Relaxed structures from a DFT study of the etch step NF3(g) → F (on 1 Ru) + NF2 (on 1 Ru) (NF3 breaking its N-F bond) on bare Ru(10-10)

They can include metastable forms and reference structures, such as a clean host or a free molecule. Learned potentials proposed many of the starting structures, and made any amorphous part.

A slab (F3NRu64, net moment 0.4 μB), relaxed in r2SCAN+rVV10 with the first 32 atoms held:
68
Lattice="10.788 0 0 -5.394 8.5036 0 0 0 25" pbc="T T F"
Ru 0 1.063 6
Ru 2.697 1.063 6
Ru 5.394 1.063 6
Ru 8.091 1.063 6
Ru -2.697 5.315 6
Ru 0 5.315 6
Ru 2.697 5.315 6
Ru 5.394 5.315 6
Ru -1.349 3.189 6.779
Ru 1.349 3.189 6.779
Ru 4.046 3.189 6.779
Ru 6.743 3.189 6.779
Ru -4.045 7.441 6.779
Ru -1.348 7.441 6.779
Ru 1.349 7.441 6.779
Ru 4.046 7.441 6.779
Ru 1.349 1.063 8.336
Ru 4.045 1.063 8.336
Ru 6.743 1.063 8.336
Ru 9.44 1.063 8.336
Ru -1.349 5.315 8.336
Ru 1.349 5.315 8.336
Ru 4.046 5.315 8.336
Ru 6.743 5.315 8.336
Ru 0 3.189 9.114
Ru 2.697 3.189 9.114
Ru 5.394 3.189 9.114
Ru 8.091 3.189 9.114
Ru -2.697 7.441 9.114
Ru 0 7.441 9.114
Ru 2.697 7.441 9.114
Ru 5.394 7.441 9.114
Ru -0.003 1.049 10.704
Ru 2.697 1.065 10.701
Ru 5.395 1.058 10.7
Ru 8.095 1.057 10.702
Ru -2.697 5.313 10.701
Ru 0.001 5.32 10.7
Ru 2.701 5.32 10.702
Ru 5.392 5.328 10.704
Ru -1.346 3.184 11.468
Ru 1.346 3.189 11.467
Ru 4.048 3.193 11.468
Ru 6.739 3.189 11.467
Ru -4.045 7.44 11.456
Ru -1.354 7.441 11.493
Ru 1.365 7.441 11.481
Ru 4.051 7.441 11.466
Ru 9.426 1.049 13.006
Ru 1.352 1.068 13.005
Ru 4.043 1.074 13.008
Ru 6.736 1.063 12.998
Ru -1.35 5.304 13.008
Ru 1.343 5.314 12.998
Ru 4.032 5.33 13.005
Ru 6.746 5.309 13.005
Ru -0.001 3.179 13.682
Ru 2.695 3.197 13.681
Ru 5.394 3.199 13.682
Ru 8.089 3.181 13.681
Ru -2.686 7.441 13.69
Ru -0.018 7.441 13.688
Ru 2.658 7.441 13.785
Ru 5.418 7.441 13.802
F 2.309 7.44 15.657
N 5.496 7.444 15.651
F 0.07 0.012 16.523
F 5.473 6.373 16.525
